Relaxed structures from a DFT study of cyclo[CCCHCHCH] adsorbed on Al/Ir-terminated IrAl(110)

They can include metastable forms and reference structures, such as a clean host or a free molecule. Learned potentials proposed many of the starting structures, and made any amorphous part.

A slab (Al32C5H3Ir32), relaxed in rev-vdW-DF2 with the first 32 atoms held:
72
Lattice="10.4141 0 0 -3.4714 9.8185 0 0 0 25" pbc="T T F"
Ir 0.868 1.227 6
Al 3.471 1.227 6
Ir 6.075 1.227 6
Al 8.678 1.227 6
Al 0 3.682 6
Ir 2.603 3.682 6
Al 5.207 3.682 6
Ir 7.81 3.682 6
Ir -0.868 6.136 6
Al 1.736 6.136 6
Ir 4.339 6.136 6
Al 6.943 6.136 6
Al -1.736 8.591 6
Ir 0.868 8.591 6
Al 3.471 8.591 6
Ir 6.075 8.591 6
Al 0 0 8.126
Ir 2.603 0 8.126
Al 5.207 0 8.126
Ir 7.81 0 8.126
Ir -0.868 2.455 8.126
Al 1.736 2.455 8.126
Ir 4.339 2.455 8.126
Al 6.943 2.455 8.126
Al -1.736 4.909 8.126
Ir 0.868 4.909 8.126
Al 3.471 4.909 8.126
Ir 6.075 4.909 8.126
Ir -2.603 7.364 8.126
Al 0 7.364 8.126
Ir 2.603 7.364 8.126
Al 5.207 7.364 8.126
Ir 0.868 1.227 10.199
Ir 6.075 1.227 10.2
Ir 2.586 3.695 10.206
Ir 7.812 3.685 10.207
Ir -0.868 6.137 10.231
Ir 4.339 6.136 10.202
Ir 0.867 8.588 10.207
Ir 6.092 8.578 10.206
Al 3.476 1.24 10.264
Al 8.674 1.215 10.264
Al -0.002 3.683 10.275
Al 5.197 3.674 10.254
Al 1.737 6.136 10.287
Al 6.942 6.137 10.287
Al -1.734 8.59 10.275
Al 3.481 8.599 10.254
Ir 2.611 0.04 12.26
Ir 9.539 2.414 12.26
Ir 4.346 2.463 12.276
Ir 0.873 4.873 12.298
Ir 6.036 4.866 12.266
Ir -2.609 7.4 12.298
Ir 2.642 7.407 12.266
Ir 4.332 9.81 12.276
Al 5.219 0.033 12.542
Al 6.931 2.421 12.542
Al 1.748 2.459 12.505
Al 8.579 4.833 12.53
Al 3.443 4.91 12.502
Al 0.099 7.44 12.529
Al 5.235 7.363 12.502
Al 6.931 9.814 12.505
C -0.394 5.54 13.866
C -1.342 6.734 13.866
C -0.163 5.234 15.237
C -1.571 7.041 15.237
H 0.5 4.445 15.585
H -2.234 7.831 15.585
C -0.867 6.138 16.045
H -0.866 6.138 17.134

A slab (Al32C5H3Ir32), relaxed in rev-vdW-DF2 with the first 32 atoms held:
72
Lattice="10.4141 0 0 -3.4714 9.8185 0 0 0 25" pbc="T T F"
Ir 0.868 1.227 6
Al 3.471 1.227 6
Ir 6.075 1.227 6
Al 8.678 1.227 6
Al 0 3.682 6
Ir 2.603 3.682 6
Al 5.207 3.682 6
Ir 7.81 3.682 6
Ir -0.868 6.136 6
Al 1.736 6.136 6
Ir 4.339 6.136 6
Al 6.943 6.136 6
Al -1.736 8.591 6
Ir 0.868 8.591 6
Al 3.471 8.591 6
Ir 6.075 8.591 6
Al 0 0 8.126
Ir 2.603 0 8.126
Al 5.207 0 8.126
Ir 7.81 0 8.126
Ir -0.868 2.455 8.126
Al 1.736 2.455 8.126
Ir 4.339 2.455 8.126
Al 6.943 2.455 8.126
Al -1.736 4.909 8.126
Ir 0.868 4.909 8.126
Al 3.471 4.909 8.126
Ir 6.075 4.909 8.126
Ir -2.603 7.364 8.126
Al 0 7.364 8.126
Ir 2.603 7.364 8.126
Al 5.207 7.364 8.126
Ir 0.844 1.198 10.155
Ir 6.054 1.254 10.231
Ir 2.616 3.724 10.168
Ir 7.832 3.661 10.231
Ir 4.342 6.149 10.189
Ir 0.824 8.604 10.248
Ir 6.065 8.582 10.19
Al 3.489 1.216 10.296
Al 8.654 1.219 10.299
Al -0.024 3.698 10.284
Al 5.222 3.682 10.301
Ir -0.829 6.118 10.252
Al 6.951 6.132 10.269
Al 1.732 6.159 10.308
Al -1.734 8.584 10.314
Al 3.452 8.602 10.269
Al 1.689 2.485 12.034
Ir 6.083 4.941 12.292
Ir 7.789 7.345 12.297
Ir 2.606 7.395 12.296
Ir 4.312 9.789 12.295
Ir 2.598 0.07 12.399
Ir -0.861 2.45 12.355
Ir 4.34 2.421 12.375
Ir 0.838 4.884 12.434
Al 3.523 4.972 12.392
Al 6.895 9.75 12.418
Al 8.644 4.917 12.501
Al 6.934 2.45 12.554
Al -0.013 7.394 12.564
Al 5.197 7.367 12.576
Al 1.737 9.817 12.574
C 1.902 1.576 13.841
C 2.802 2.667 13.823
C 0.513 2.11 14.206
C 2.07 3.903 14.268
C 0.704 3.546 14.507
H 2.549 4.727 14.807
H -0.133 1.541 14.884
H 0.035 4.096 15.169
